Relaxed structures from a DFT study of these cases:
- an inhibitor layer of acetylacetone (enol) (bound by Hacac → C5H7O2* + ½ H2) on bare Co(0001)
- a full inhibitor layer of acetylacetone (enol) (bound by Hacac → C5H7O2* + ½ H2) on bare Co(0001)

They can include metastable forms and reference structures, such as a clean host or a free molecule. Learned potentials proposed many of the starting structures, and made any amorphous part.

A slab (C15Co112H21O6, net moment 200.6 μB), relaxed in r2SCAN+rVV10 with the first 56 atoms held:
154
Lattice="13.0347 0 0 -6.5174 11.2884 0 0 0 25" pbc="T T F"
Co 3.724 0.537 6
Co 10.242 0.537 6
Co -0.466 1.344 6
Co 6.052 1.344 6
Co 1.862 2.15 6
Co 8.38 2.15 6
Co 4.19 2.957 6
Co 10.707 2.957 6
Co 0 3.763 6
Co 6.517 3.763 6
Co 2.328 4.569 6
Co 8.845 4.569 6
Co -1.862 5.375 6
Co 4.655 5.375 6
Co 0.465 6.182 6
Co 6.983 6.182 6
Co -3.724 6.988 6
Co 2.793 6.988 6
Co -1.397 7.794 6
Co 5.121 7.794 6
Co 0.931 8.601 6
Co 7.448 8.601 6
Co -3.259 9.407 6
Co 3.259 9.407 6
Co -0.931 10.213 6
Co 5.586 10.213 6
Co -5.121 11.02 6
Co 1.397 11.02 6
Co 5.121 0.269 8.001
Co 11.638 0.269 8.001
Co 0.931 1.075 8.001
Co 7.448 1.075 8.001
Co 3.259 1.881 8.001
Co 9.776 1.881 8.001
Co -0.931 2.688 8.001
Co 5.586 2.688 8.001
Co 1.397 3.494 8.001
Co 7.914 3.494 8.001
Co 3.724 4.3 8.001
Co 10.242 4.3 8.001
Co -0.465 5.107 8.001
Co 6.052 5.107 8.001
Co 1.862 5.913 8.001
Co 8.38 5.913 8.001
Co -2.328 6.719 8.001
Co 4.19 6.719 8.001
Co 0 7.526 8.001
Co 6.517 7.526 8.001
Co -4.19 8.332 8.001
Co 2.328 8.332 8.001
Co -1.862 9.138 8.001
Co 4.655 9.138 8.001
Co 0.466 9.945 8.001
Co 6.983 9.945 8.001
Co -3.724 10.751 8.001
Co 2.793 10.751 8.001
Co 10.261 0.537 10.041
Co -0.469 1.343 10.028
Co 1.895 2.151 10.049
Co 8.392 2.152 10.032
Co 10.708 2.967 10.032
Co 6.512 3.745 10.049
Co 0.002 3.783 10.032
Co 8.853 4.577 10.029
Co 6.987 6.21 10.045
Co -3.713 6.995 10.022
Co -3.255 9.422 10.024
Co 1.4 11.012 10.034
Co 3.75 0.552 10.125
Co 6.048 1.358 10.06
Co 4.207 2.947 10.126
Co 2.345 4.583 10.058
Co -1.836 5.379 10.055
Co 4.656 5.384 10.051
Co 0.495 6.189 10.149
Co 2.797 6.997 10.079
Co -1.363 7.79 10.052
Co 5.124 7.818 10.101
Co 0.94 8.589 10.111
Co 7.435 8.61 10.078
Co 3.277 9.387 10.097
Co -0.917 10.235 10.051
Co 5.603 10.208 10.137
Co -5.11 11.017 10.053
Co 0.88 1.101 11.914
Co 7.498 1.089 11.946
Co -0.946 2.702 11.926
Co 1.354 3.507 11.917
Co 6.111 5.083 11.917
Co 8.394 5.894 11.946
Co -2.381 6.716 11.935
Co -4.157 8.326 11.938
Co -1.885 9.141 11.908
Co 2.784 10.777 11.922
Co 11.588 0.316 12.038
Co 9.776 1.906 11.951
Co 7.945 3.504 11.953
Co 3.748 4.32 12.017
Co 10.241 4.299 11.96
Co 4.255 6.682 12.009
Co 0.484 9.979 12.006
Co -3.726 10.742 12.018
Co 5.212 0.238 12.082
Co 5.68 2.672 12.128
Co -0.517 5.085 12.072
Co 1.951 5.867 12.1
Co 6.591 7.518 12.068
Co 2.368 8.306 12.091
Co 7.083 9.986 12.084
Co 3.141 1.889 12.156
Co -0.124 7.524 12.163
Co 4.623 9.184 12.188
O 3.955 3.079 13.596
O 0.737 8.738 13.565
O 3.335 0.43 13.654
O 0 6.117 13.681
O 5.274 7.774 13.652
O 5.081 10.544 13.711
C 4.619 0.204 14.008
C 5.541 1.322 14.024
C 1.278 5.861 14.026
C 5.163 2.717 14.071
C 2.239 6.943 14.057
C 6.536 7.956 14.073
C 1.925 8.352 14.069
C 6.365 10.512 14.09
C 7.079 9.293 14.153
H 6.496 1.109 14.499
H -0.052 1.336 14.454
H 3.183 6.698 14.535
H 0.929 3.816 14.563
H 7 5.92 14.585
H -4.969 9.358 14.6
H -2.164 9.432 14.551
H 2.497 10.31 14.711
C 0.328 0.405 14.883
H 1.416 0.442 14.933
C 1.474 4.686 14.94
H 5.486 4.652 14.868
C -1.678 10.335 14.936
H 2.526 4.425 15.038
C 7.131 6.922 14.985
H 6.838 3.525 15.147
C 5.753 3.622 15.102
H 8.199 7.098 15.112
C 2.56 9.276 15.056
H -0.618 10.123 15.067
H 3.607 9.024 15.21
H -0.074 0.319 15.9
H 1.067 4.936 15.927
H -2.121 10.573 15.911
H 6.646 6.983 15.969
H 2.028 9.191 16.013
H 5.338 3.374 16.087
